Relaxed crystal structures

U2Ga3Al (P63/mmc), relaxed in r2SCAN:
{"group": "P6_3/mmc", "cell": {"a": 5.681, "c": 8.201}, "sites": [["U", "4f", "1/3", "2/3", 0.0916], ["Ga", "6h", 0.8231, 0.6462, 0.25], ["Al", "2a", 0, 0, 0]]}

U2Ga3Al (P-6m2), relaxed in r2SCAN:
{"group": "P-6m2", "cell": {"a": 4.283, "c": 8.117}, "sites": [["U", "2g", 0, 0, 0.2492], ["Ga", "1c", "1/3", "2/3", 0], ["Ga", "1e", "2/3", "1/3", 0], ["Ga", "1d", "1/3", "2/3", 0.5], ["Al", "1f", "2/3", "1/3", 0.5]]}

YMn4Ga4Al4 (I4/mmm), relaxed in r2SCAN:
{"group": "I4/mmm", "cell": {"a": 8.897, "c": 5.147}, "sites": [["Y", "2a", 0, 0, 0], ["Mn", "8f", 0.25, 0.25, 0.25], ["Al", "8i", 0.3439, 0, 0], ["Ga", "8j", 0.2696, 0.5, 0]]}

FeGa2Al6 (P-1), relaxed in r2SCAN:
{"group": "P-1", "cell": {"a": 4.937, "b": 5.008, "c": 6.73, "alpha": 91.48, "beta": 106.06, "gamma": 61.81}, "sites": [["Fe", "1a", 0, 0, 0], ["Al", "1d", 0.5, 0, 0], ["Al", "1c", 0, 0.5, 0], ["Al", "2i", 0.5955, 0.4659, 0.2148], ["Ga", "2i", 0.2697, 0.1404, 0.3441], ["Al", "2i", 1.0285, 0.7594, 0.3603]]}

Pu2Ga3Al (P63/mmc), relaxed in r2SCAN:
{"group": "P6_3/mmc", "cell": {"a": 5.638, "c": 8.505}, "sites": [["Pu", "4f", "1/3", "2/3", 0.0749], ["Ga", "6h", 0.8257, 0.6514, 0.25], ["Al", "2a", 0, 0, 0]]}
